Relaxed structures from a DFT study of interstitial H near the interface of amorphous Al2O3 on amorphous InGa3Zn2O8

They can include metastable forms and reference structures, such as a clean host or a free molecule. Learned potentials proposed many of the starting structures, and made any amorphous part.

A periodic cell (Al52Ga30HIn10O158Zn20, charge -1), relaxed in r2SCAN:
271
Lattice="11 0 0 0 11 0 0 0 25.3497" pbc="T T T"
Ga 8.379 3.908 0.223
O 7.855 9.352 0.207
O 0.263 9.924 0.26
In 2.621 3.993 0.432
Zn 7.478 0.266 0.627
Zn 3.64 0.691 0.662
H 6.865 5.916 0.768
Ga 9.571 9.091 0.901
Ga 3.5 7.539 1.041
O 9.073 5.421 1.126
O 3.755 5.602 1.133
O 5.416 7.836 1.074
O 5.88 3.259 1.2
Ga 5.571 5.211 1.187
In 0.049 6.213 1.242
O 1.518 7.772 1.18
O 9.037 2.81 1.578
Zn 10.987 2.9 1.648
O 3.045 2.332 1.657
O 3.264 10.117 1.705
O 0.39 1 1.755
Zn 1.409 9.727 1.891
O 8.968 10.542 2.12
O 6.27 0.394 2.177
O 0.86 4.479 2.31
O 9.839 7.788 2.295
Ga 6.031 2.134 2.621
Zn 8.255 6.393 2.688
O 3.726 7.865 2.95
O 5.84 5.585 3.026
Ga 10.264 0.396 3.107
Zn 8.745 3.639 3.253
Ga 5.525 7.417 3.301
O 7.268 7.959 3.267
Ga 2.805 2.023 3.43
Ga 3.772 9.841 3.448
In 7.254 10.002 3.427
O 0.333 9.835 3.585
O 7.272 2.492 3.942
O 4.628 2.562 3.878
O 0.881 6.714 3.903
Ga 10.645 8.078 3.941
O 2.809 0.349 4.1
Zn 4.668 4.61 4.071
Ga 1.223 4.814 4.093
O 8.712 5.227 4.248
O 9.983 1.853 4.26
O 5.361 9.773 4.367
Zn 2.691 7.175 4.494
O 1.732 2.946 4.566
O 3.009 5.233 4.809
O 8.596 10.684 4.925
Zn 1.521 10.4 5.113
Ga 8.275 1.522 5.194
O 5.076 7.281 5.209
O 2.852 8.968 5.188
Ga 5.444 2.44 5.585
O 10.022 8.018 5.642
O 5.867 4.242 5.724
Zn 10.699 2.865 5.85
O 0.467 4.672 5.837
Ga 4.567 8.898 5.995
O 6.625 1.151 6.118
In 7.798 4.989 6.148
O 8.746 2.855 6.489
Zn 4.792 5.927 6.465
In 2.411 3.882 6.554
Zn 10.717 6.329 6.568
O 3.993 2.421 6.746
In 9.101 9.592 6.681
O 0.47 10.334 6.677
O 4.539 10.464 7.035
O 7.084 9.173 7.243
O 0.949 2.433 7.439
O 1.318 7.055 7.442
Ga 6.319 10.823 7.409
O 9.152 5.737 7.457
O 6.311 6.031 7.681
Ga 0.828 8.754 7.705
Zn 1.521 0.559 7.757
O 3.63 5.103 7.779
O 4.183 8.066 7.862
O 8.819 0.265 8.089
Ga 4.431 1.927 8.457
In 8.028 2.241 8.47
O 10.103 8.853 8.463
O 6.12 1.19 8.708
Zn 2.854 6.72 8.709
Ga 3.846 9.799 8.716
In 6.167 7.841 8.797
O 1.982 9.595 8.824
O 3.145 0.749 8.926
Ga 5.437 4.841 8.949
O 7.113 4.002 9.113
Ga 0.357 2.728 9.198
Zn 8.744 5.145 9.226
O 9.646 3.236 9.526
O 0.22 0.884 9.734
O 4.495 3.3 9.67
O 5.487 9.724 9.661
O 1.601 3.947 9.815
Ga 9.569 10.935 9.785
Ga 9.508 7.91 9.91
O 4.866 6.3 9.991
O 7.778 7.343 9.995
Zn 1.869 0.041 10.356
O 10.047 6.223 10.356
Zn 6.308 0.257 10.568
O 8.203 1.011 10.577
O 2.06 6.931 10.596
Ga 3.07 3.344 10.819
O 9.804 9.477 10.985
In 0.723 5.385 11.178
O 2.985 9.789 11.261
O 2.447 1.739 11.501
In 9.161 2.6 11.662
Zn 7.866 6.306 11.725
Ga 4.464 6.35 11.783
Ga 2.197 8.28 11.872
O 3.525 4.669 12.043
O 5.309 1.025 12.055
O 0.001 3.527 12.06
O 8.204 4.454 12.128
O 6.104 6.881 12.432
Zn 3.665 0.157 12.477
O 10.287 1.041 12.801
Ga 1.062 1.529 12.763
Ga 9.866 9.117 12.838
O 3.508 7.479 12.956
O 8.528 7.832 12.966
O 0.643 8.338 12.984
O 0.659 5.652 13.281
Ga 6.19 1.854 13.399
O 1.969 0.029 13.467
Ga 6.769 8.233 13.539
O 8.034 2.102 13.609
O 5.992 3.666 13.663
Al 0.171 4.061 13.837
Zn 4.108 4.107 13.757
Al 7.837 4.083 13.815
O 6.592 10.029 13.77
O 1.39 2.775 14.015
Al 0.723 7.071 14.263
O 9.728 10.019 14.436
Ga 9.456 0.936 14.566
O 9.545 4.013 14.572
O 7.515 5.6 14.774
Al 3.77 7.506 14.801
O 4.221 5.701 14.988
O 5.535 1.352 15.112
O 5.788 7.609 15.084
O 3.416 9.305 15.078
Al 2.046 10.468 15.113
O 2.119 6.821 15.252
O 10.363 7.283 15.328
Al 6.5 10.836 15.308
O 3.326 3.428 15.5
Al 5.896 5.782 15.604
Al 8.8 6.492 15.708
Al 1.518 2.507 15.793
O 0.853 4.3 15.818
Al 2.556 5.137 15.828
O 8.094 0.369 15.898
O 10.581 1.905 15.859
Al 9.985 8.997 15.948
O 2.341 0.95 16.017
O 0.723 9.653 16.015
O 8.298 8.214 16.064
Al 4.833 2.695 16.155
Al 9.867 3.568 16.358
O 5.864 4.122 16.466
O 5.78 9.794 16.508
Al 6.635 8.205 16.725
Al 4.114 9.352 16.732
O 8.17 2.874 16.924
O 9.062 5.186 16.907
O 4.101 7.637 16.997
O 6.755 6.363 17.154
Al 7.391 4.424 17.344
Al 8.053 1.216 17.46
O 4.394 1.948 17.649
O 2.652 5.298 17.573
O 2.959 10.199 17.629
O 1.638 2.579 17.738
Al 1.209 9.628 17.749
Al 2.768 1.03 17.894
Al 2.929 6.969 18.129
O 10.266 9.13 18.077
O 10.42 3.479 18.175
O 1.474 7.963 18.217
O 6.628 0.621 18.301
Al 1.3 4.339 18.346
O 6.942 8.529 18.446
O 9.46 0.831 18.462
Al 0.02 1.812 18.516
O 0.99 0.221 18.553
O 0.226 5.734 18.583
Al 9.566 5.059 18.943
Al 7.338 6.826 18.923
Al 10.841 7.439 18.955
O 7.63 4.759 19.066
O 9.087 6.865 19.064
Al 5.227 1.568 19.2
Al 9.544 10.263 19.329
Al 6.459 10.048 19.363
O 3.448 0.955 19.648
O 4.793 9.327 19.598
O 3.514 6.788 19.756
O 5.996 6.387 19.995
O 2.018 4.238 20.051
O 0.576 1.911 20.224
O 6.059 2.878 20.15
O 8.048 10.109 20.202
Al 1.105 0.151 20.452
Al 6.235 4.672 20.512
O 5.738 0.418 20.551
Al 4.995 7.807 20.58
O 2.219 9.731 20.577
Al 3.902 10.493 20.64
O 9.894 4.721 20.674
O 0.261 7.497 20.681
O 10.546 10.33 20.745
Al 3.032 5.504 20.838
Al 1.428 3.027 21.226
O 4.468 4.64 21.445
Al 6.695 1.677 21.527
Al 1.826 8.156 21.529
O 6.397 8.5 21.491
Al 0.127 5.833 21.565
O 8.345 2.396 21.936
O 1.88 6.264 21.931
O 3.713 8.121 21.872
Al 7.671 9.575 21.875
O 7.272 4.978 21.972
Al 8.921 4.257 22.108
O 1.111 0.414 22.239
O 2.788 2.438 22.243
O 0.575 4.014 22.375
O 3.997 10.914 22.458
Al 10.704 10.199 22.574
O 7.091 0.109 22.692
Al 4.234 3.366 22.661
O 9.168 9.059 22.717
O 5.677 2.377 22.801
O 9.83 5.986 22.814
Al 2.579 0.808 23.027
O 0.901 8.854 23.012
Al 8.815 1.739 23.541
Al 6.659 5.72 23.503
Al 4.29 7.94 23.499
Al 5.469 10.856 23.498
Al 9.282 7.471 23.576
O 5.133 6.454 23.731
O 10.109 0.547 23.853
O 9.427 3.559 23.883
O 5.493 9.175 24.048
Al 0.182 3.957 24.053
O 7.635 7.093 24.128
O 4.156 3.505 24.415
O 6.885 4.249 24.486
O 2.947 8.107 24.62
O 2.189 0.534 24.685
Al 5.873 2.643 24.704
Al 1.136 8.429 24.765
O 5.224 0.895 24.911
O 7.643 1.832 24.854
O 1.02 5.18 24.982
O 10.356 7.716 24.97
O 0.645 2.603 25.08
Al 6.556 8.218 25.124
Al 0.491 0.763 25.225

A periodic cell (Al52Ga30HIn10O158Zn20, charge +1), relaxed in r2SCAN:
271
Lattice="11 0 0 0 11 0 0 0 25.3497" pbc="T T T"
Ga 8.281 3.724 0.108
In 2.461 3.949 0.343
O 9.404 5.301 0.255
O 7.894 9.37 0.251
O 0.338 10.078 0.294
Zn 7.377 0.246 0.576
Zn 3.631 0.873 0.703
Ga 5.594 5.177 0.836
O 6.035 7.092 0.95
Ga 9.603 9.161 1.031
O 3.749 5.529 1.092
Ga 3.272 7.336 1.067
O 5.645 3.09 1.202
In 0.064 6.294 1.335
O 1.497 7.9 1.298
O 2.891 2.424 1.69
O 3.363 10.25 1.701
O 0.261 1.168 1.761
Zn 10.693 3.037 1.821
O 8.749 3.243 1.802
Zn 1.499 10.043 1.881
O 6.27 0.342 2.169
O 8.999 10.566 2.2
O 9.901 7.777 2.415
O 0.622 4.596 2.455
Ga 5.991 2.069 2.626
O 4.074 7.885 2.659
O 6.123 5.315 2.772
Ga 5.795 7.199 2.943
Ga 10.284 0.45 3.18
Zn 7.955 4.203 3.257
O 7.31 8.105 3.316
Ga 3.903 9.962 3.426
Ga 2.78 2.112 3.465
In 7.281 10.13 3.532
O 0.454 9.965 3.591
O 4.614 2.549 3.877
Zn 4.784 4.585 3.907
O 1.151 6.826 3.925
Ga 10.979 8.197 3.902
O 7.188 2.49 3.987
O 2.834 0.422 4.072
Ga 1.283 4.906 4.144
Zn 8.58 7.064 4.17
O 10.049 1.877 4.309
Zn 3.05 7.162 4.294
O 5.418 9.968 4.458
O 1.716 3.004 4.619
O 8.623 5.282 4.645
O 3.142 5.197 4.683
O 2.988 8.996 4.949
O 5.105 7.256 4.997
O 8.659 10.763 4.978
Ga 8.358 1.637 5.187
Zn 1.676 10.444 5.168
O 9.906 7.986 5.42
Ga 5.501 2.474 5.557
O 5.888 4.284 5.657
Zn 10.754 2.95 5.821
O 0.547 4.761 5.88
Ga 4.651 8.889 5.911
O 6.72 1.249 6.2
Zn 4.813 5.939 6.327
O 8.832 2.885 6.542
In 7.749 4.894 6.548
In 2.467 3.86 6.551
O 4.059 2.428 6.744
Zn 10.741 6.338 6.667
In 9.158 9.618 6.682
O 0.557 10.267 6.671
O 4.531 10.476 6.986
O 7.107 9.2 7.196
Ga 6.306 10.836 7.336
O 1.386 7.069 7.413
O 0.962 2.458 7.453
O 9.203 5.86 7.625
O 6.262 6.116 7.63
O 3.686 5.117 7.718
O 4.207 8.083 7.74
Zn 1.474 0.583 7.798
Ga 0.902 8.742 7.776
O 8.933 0.232 8.125
In 8.036 2.152 8.445
O 10.131 8.725 8.36
Ga 4.465 1.917 8.453
O 6.126 1.124 8.734
Zn 2.926 6.731 8.677
Ga 3.859 9.81 8.652
O 7.119 4.018 8.753
In 6.172 7.869 8.786
O 3.148 0.762 8.912
Ga 5.384 4.862 8.855
O 2.022 9.58 8.904
Ga 0.363 2.751 9.215
Zn 8.838 5.078 9.333
O 9.619 3.202 9.529
O 0.264 0.898 9.746
O 4.537 3.307 9.661
O 5.44 9.681 9.669
O 1.635 3.961 9.797
Ga 9.498 7.866 9.835
Ga 9.602 10.963 9.846
O 4.841 6.306 9.945
O 7.768 7.339 9.987
Zn 1.94 0.086 10.396
O 10.053 6.235 10.455
Zn 6.266 0.213 10.583
O 8.188 0.989 10.588
O 2.11 6.962 10.578
Ga 3.102 3.343 10.808
O 9.836 9.441 10.919
In 0.797 5.418 11.155
O 2.989 9.821 11.348
O 2.463 1.775 11.552
In 9.131 2.575 11.663
Zn 7.857 6.319 11.725
Ga 4.437 6.356 11.749
Ga 2.201 8.297 11.882
O 10.986 3.533 11.96
O 3.512 4.678 12.032
O 5.296 1.017 12.068
O 8.173 4.438 12.103
O 6.077 6.881 12.402
Zn 3.667 0.153 12.574
O 10.289 1.097 12.807
Ga 1.073 1.565 12.807
Ga 9.857 9.07 12.767
O 8.489 7.835 12.944
O 3.48 7.449 12.966
O 0.634 8.315 12.977
O 0.664 5.624 13.27
Ga 6.163 1.861 13.409
O 1.935 0.069 13.521
Ga 6.724 8.233 13.516
O 8.012 2.109 13.622
O 5.965 3.673 13.656
Al 0.062 4.047 13.679
Zn 4.077 4.121 13.763
Al 7.806 4.082 13.806
O 6.545 10.024 13.773
O 1.287 2.849 14.076
Al 0.714 7.039 14.251
O 9.7 10.025 14.334
Ga 9.432 0.947 14.559
O 9.541 4.034 14.567
O 7.489 5.59 14.771
Al 3.73 7.476 14.802
O 4.196 5.684 15.017
O 5.517 1.353 15.122
O 5.757 7.599 15.072
O 3.319 9.276 15.078
Al 1.956 10.457 15.152
O 2.082 6.776 15.276
O 10.317 7.268 15.264
Al 6.478 10.835 15.31
O 3.288 3.409 15.511
Al 5.874 5.763 15.61
Al 8.771 6.472 15.711
Al 9.922 8.988 15.792
O 8.092 0.325 15.904
O 10.542 1.891 15.87
Al 1.448 2.491 15.852
Al 2.543 5.108 15.887
O 2.277 0.929 16.057
O 0.839 4.264 16.12
O 8.275 8.214 16.055
O 0.609 9.658 16.068
Al 4.793 2.678 16.175
Al 9.883 3.571 16.381
O 5.842 4.101 16.48
O 5.724 9.802 16.501
Al 6.586 8.206 16.693
Al 4.052 9.353 16.701
O 8.167 2.842 16.906
O 9.038 5.172 16.915
O 4.099 7.645 17.013
O 6.744 6.362 17.145
Al 7.386 4.378 17.333
Al 8.069 1.191 17.465
O 2.684 5.297 17.629
O 4.346 1.91 17.663
O 2.911 10.155 17.662
O 1.595 2.524 17.819
Al 1.118 9.596 17.816
Al 2.708 0.989 17.932
Al 2.917 6.977 18.135
O 10.352 3.452 18.248
O 1.453 7.929 18.243
O 6.622 0.614 18.311
Al 1.234 4.338 18.26
O 10.283 9.102 18.293
O 6.918 8.539 18.412
O 9.422 0.801 18.543
O 0.97 0.206 18.626
Al 10.99 1.805 18.618
O 0.175 5.726 18.619
Al 7.314 6.837 18.878
Al 9.539 5.04 18.992
Al 10.811 7.429 19.024
O 7.589 4.696 19.065
O 9.039 6.83 19.13
Al 5.171 1.543 19.206
Al 6.467 10.068 19.305
Al 9.518 10.245 19.444
O 3.427 0.886 19.681
O 3.499 6.821 19.779
O 4.912 9.275 19.802
O 5.98 6.378 19.965
O 1.925 4.268 20.058
O 5.984 2.847 20.166
O 0.551 1.908 20.322
O 7.979 9.972 20.275
Al 6.185 4.633 20.427
Al 1.123 0.151 20.503
O 5.705 0.403 20.561
Al 4.926 7.708 20.609
O 2.219 9.693 20.635
Al 3.897 10.46 20.72
O 9.85 4.724 20.764
Al 2.998 5.484 20.792
O 0.246 7.458 20.755
O 10.528 10.395 20.842
Al 1.4 3.07 21.285
O 4.468 4.676 21.385
Al 6.583 1.624 21.547
Al 0.208 5.771 21.617
Al 1.816 8.137 21.582
O 8.267 2.23 21.825
O 6.613 8.033 21.796
Al 8.752 4.022 21.946
O 7.255 4.992 21.891
O 1.96 6.288 21.95
O 3.77 8.159 21.951
Al 7.681 9.473 21.953
O 2.843 2.471 22.184
O 1.182 0.395 22.296
O 0.636 4.071 22.482
Al 4.253 3.442 22.644
Al 10.751 10.269 22.638
O 3.991 10.909 22.556
O 6.98 10.968 22.728
Al 6.741 6.471 22.781
O 9.23 9.129 22.759
O 5.713 2.462 22.853
Al 2.609 0.919 23.064
O 10.199 6.055 23.062
O 0.887 8.845 23.094
Al 8.836 1.754 23.477
O 9.263 3.565 23.649
Al 9.554 7.589 23.576
Al 4.285 7.895 23.585
Al 5.428 10.756 23.607
O 5.254 6.474 23.654
O 10.127 0.618 23.854
O 7.866 7.12 24.029
Al 10.902 4.432 24.082
O 5.501 9.092 24.231
O 4.076 3.513 24.397
O 2.15 0.901 24.734
Al 5.753 2.668 24.747
O 2.952 8.07 24.708
O 6.687 4.417 24.84
O 5.25 0.879 24.943
O 7.698 1.884 24.855
Al 1.138 8.537 24.867
O 1.103 5.389 25.05
O 10.376 7.859 25.116
Al 6.762 8.118 25.087
O 0.31 2.904 25.166
H 8.859 5.97 25.151
Al 0.422 1.021 25.251

A periodic cell (Al52Ga30HIn10O158Zn20, charge -1), relaxed in r2SCAN:
271
Lattice="11 0 0 0 11 0 0 0 25.3497" pbc="T T T"
O 9.998 4.82 0.026
Ga 8.367 3.815 0.23
O 7.933 9.351 0.205
In 2.598 4.186 0.299
O 0.3 9.934 0.269
H 8.132 6.136 0.591
Zn 7.63 0.32 0.673
Zn 3.587 0.881 0.672
O 5.672 7.312 0.756
Ga 9.636 9.042 0.944
Ga 3.602 7.4 1.011
O 5.932 3.335 1.216
Ga 5.806 5.363 1.186
O 3.909 5.549 1.246
In 0.272 6.097 1.21
O 1.623 7.8 1.198
O 7.825 5.572 1.32
Zn 10.939 2.987 1.479
O 2.966 2.485 1.641
O 0.369 1.064 1.7
O 8.915 2.844 1.697
O 3.342 10.26 1.715
Zn 1.501 9.827 1.857
O 9.019 10.514 2.144
O 6.382 0.477 2.187
O 9.874 7.63 2.285
Ga 6.192 2.232 2.627
O 0.121 4.496 2.686
O 3.956 7.958 2.821
Ga 10.31 0.457 3.074
O 5.938 5.65 3.079
Zn 8.294 6.471 3.081
O 7.276 8.086 3.303
Ga 2.827 2.098 3.4
Zn 8.972 3.692 3.393
Ga 5.607 7.429 3.503
O 0.362 9.85 3.528
Ga 3.833 9.958 3.453
In 7.273 10.113 3.497
O 4.681 2.582 3.834
Zn 4.653 4.601 3.928
O 1.004 6.763 3.885
Ga 10.728 8.081 3.903
O 7.313 2.567 4.049
O 2.803 0.43 4.107
Ga 1.168 4.857 4.163
O 10.023 1.857 4.303
Zn 2.816 7.21 4.357
O 5.383 9.854 4.432
O 8.76 5.246 4.464
O 1.773 3.014 4.574
O 3.051 5.271 4.759
O 8.618 10.717 4.986
O 2.89 9.012 5.072
Zn 1.52 10.425 5.078
Ga 8.321 1.553 5.252
O 5.041 7.333 5.283
Ga 5.498 2.486 5.547
O 10.037 8.018 5.588
O 5.858 4.293 5.71
Zn 10.736 2.882 5.897
O 0.507 4.696 5.931
Ga 4.518 8.956 6.04
O 6.654 1.196 6.168
In 7.773 4.971 6.311
Zn 4.771 5.876 6.431
In 2.453 3.87 6.545
O 8.8 2.865 6.555
Zn 10.702 6.355 6.596
O 4.046 2.433 6.737
In 9.112 9.569 6.688
O 0.498 10.325 6.661
O 4.527 10.503 7.082
O 7.082 9.183 7.255
Ga 6.326 10.836 7.403
O 0.981 2.415 7.46
O 9.159 5.806 7.545
O 1.329 7.072 7.45
O 6.275 6.065 7.68
Ga 0.843 8.765 7.715
Zn 1.553 0.546 7.76
O 3.628 5.103 7.795
O 4.152 8.108 7.883
O 8.846 0.245 8.114
Ga 4.458 1.929 8.45
In 8.037 2.208 8.5
O 10.111 8.824 8.453
O 6.131 1.167 8.743
Zn 2.854 6.725 8.712
In 6.156 7.852 8.809
O 1.97 9.646 8.829
Ga 3.846 9.823 8.779
Ga 5.419 4.851 8.939
O 3.161 0.778 8.964
O 7.116 4.012 9.003
Ga 0.365 2.72 9.209
Zn 8.779 5.111 9.28
O 9.65 3.229 9.548
O 4.513 3.3 9.677
O 5.481 9.704 9.713
O 0.214 0.893 9.778
O 1.606 3.936 9.836
Ga 9.576 10.928 9.814
Ga 9.5 7.891 9.899
O 4.858 6.303 9.998
O 7.766 7.356 10.014
Zn 1.869 0.063 10.38
O 10.027 6.221 10.43
Zn 6.313 0.239 10.591
O 8.206 1.003 10.599
O 2.05 6.932 10.599
Ga 3.083 3.327 10.823
O 9.809 9.456 10.987
In 0.733 5.376 11.195
O 2.983 9.782 11.259
O 2.459 1.733 11.533
In 9.173 2.58 11.686
Zn 7.88 6.296 11.73
Ga 4.467 6.337 11.793
Ga 2.198 8.272 11.882
O 3.529 4.658 12.047
O 5.311 1.005 12.073
O 10.996 3.524 12.076
O 8.18 4.426 12.125
O 6.109 6.851 12.446
Zn 3.67 0.133 12.495
O 10.292 1.021 12.816
Ga 1.068 1.503 12.788
Ga 9.866 9.089 12.839
O 3.508 7.467 12.966
O 8.529 7.806 12.983
O 0.646 8.322 12.997
O 0.683 5.634 13.298
Ga 6.191 1.83 13.416
O 1.973 0 13.482
O 8.034 2.083 13.627
Ga 6.767 8.204 13.551
O 5.984 3.64 13.682
Al 0.17 4.049 13.85
Zn 4.098 4.087 13.763
Al 7.826 4.064 13.819
O 6.585 9.999 13.782
O 1.383 2.758 14.029
Al 0.731 7.055 14.276
O 9.716 9.993 14.436
Ga 9.449 0.909 14.578
O 9.539 4.013 14.578
O 7.502 5.572 14.789
Al 3.77 7.486 14.815
O 4.214 5.678 14.998
O 5.53 1.321 15.121
O 5.786 7.579 15.097
O 3.414 9.282 15.096
Al 2.037 10.438 15.134
O 2.119 6.805 15.274
O 10.36 7.255 15.328
Al 6.493 10.803 15.321
O 3.317 3.405 15.508
Al 5.885 5.753 15.62
Al 8.802 6.455 15.705
Al 1.501 2.49 15.805
O 0.848 4.282 15.833
Al 2.552 5.116 15.844
O 8.088 0.334 15.913
O 10.566 1.89 15.855
Al 9.974 8.966 15.942
O 2.305 0.927 16.027
O 0.703 9.626 16.029
O 8.295 8.176 16.076
Al 4.818 2.663 16.155
Al 9.85 3.54 16.363
O 5.847 4.09 16.482
O 5.777 9.761 16.524
Al 6.63 8.17 16.737
Al 4.109 9.325 16.756
O 8.155 2.84 16.924
O 9.048 5.158 16.919
O 4.106 7.608 17.01
O 6.743 6.327 17.176
Al 7.379 4.388 17.351
Al 8.039 1.184 17.476
O 4.359 1.887 17.626
O 2.658 5.273 17.593
O 2.929 10.169 17.623
O 1.625 2.562 17.758
Al 1.186 9.601 17.769
Al 2.731 0.992 17.897
Al 2.932 6.948 18.142
O 10.267 9.099 18.109
O 10.4 3.452 18.18
O 1.476 7.935 18.227
O 6.613 0.578 18.317
Al 1.296 4.321 18.359
O 9.455 0.812 18.469
O 6.959 8.494 18.456
O 0.977 0.211 18.569
Al 0.009 1.801 18.55
O 0.215 5.711 18.557
Al 9.574 5.03 18.939
Al 7.344 6.795 18.935
Al 10.847 7.407 18.976
O 7.619 4.702 19.077
O 9.088 6.82 19.104
Al 5.172 1.491 19.165
Al 9.549 10.25 19.343
Al 6.458 9.993 19.381
O 3.43 0.892 19.647
O 4.78 9.286 19.565
O 3.531 6.77 19.768
O 6.011 6.368 20.017
O 5.96 2.83 20.086
O 1.964 4.253 20.086
O 8.052 10.095 20.21
O 0.571 1.914 20.262
Al 1.112 0.149 20.47
Al 6.164 4.624 20.463
O 5.696 0.345 20.555
Al 4.998 7.787 20.581
O 2.195 9.711 20.575
O 9.93 4.628 20.671
O 0.303 7.435 20.687
Al 3.889 10.421 20.666
Al 3.035 5.488 20.843
O 10.555 10.312 20.753
Al 1.412 3.036 21.292
Al 6.578 1.638 21.429
O 4.46 4.583 21.382
Al 1.837 8.14 21.539
O 6.393 8.536 21.475
O 8.271 2.111 21.598
Al 0.196 5.767 21.613
Al 8.793 3.862 21.786
O 7.279 4.813 21.889
O 3.729 8.22 21.852
Al 7.7 9.563 21.88
O 1.959 6.287 21.97
O 2.815 2.41 22.219
O 1.121 0.394 22.257
O 0.689 4.08 22.487
O 4.013 10.912 22.499
Al 4.247 3.351 22.642
Al 10.713 10.169 22.575
O 9.191 9.009 22.699
O 7.136 0.1 22.767
O 5.723 2.392 22.787
O 10.051 6.019 22.896
Al 2.584 0.814 23.042
O 0.934 8.841 23.04
Al 8.649 1.536 23.354
O 9.257 3.304 23.414
Al 6.75 5.695 23.37
O 5.225 6.447 23.385
Al 4.361 7.928 23.446
Al 9.423 7.453 23.576
Al 5.474 10.873 23.558
O 10.018 0.436 23.789
Al 10.783 3.982 23.998
O 7.753 7.028 24.104
O 5.538 9.172 24.082
O 4.181 3.531 24.384
O 6.822 4.401 24.59
O 3.041 8.025 24.621
O 2.155 0.599 24.698
Al 5.845 2.699 24.737
O 7.66 1.889 24.837
Al 1.205 8.455 24.795
O 5.207 0.951 24.929
O 0.372 2.586 24.939
O 10.432 7.705 25.027
Al 6.706 8.213 25.012
Al 0.42 0.793 25.161
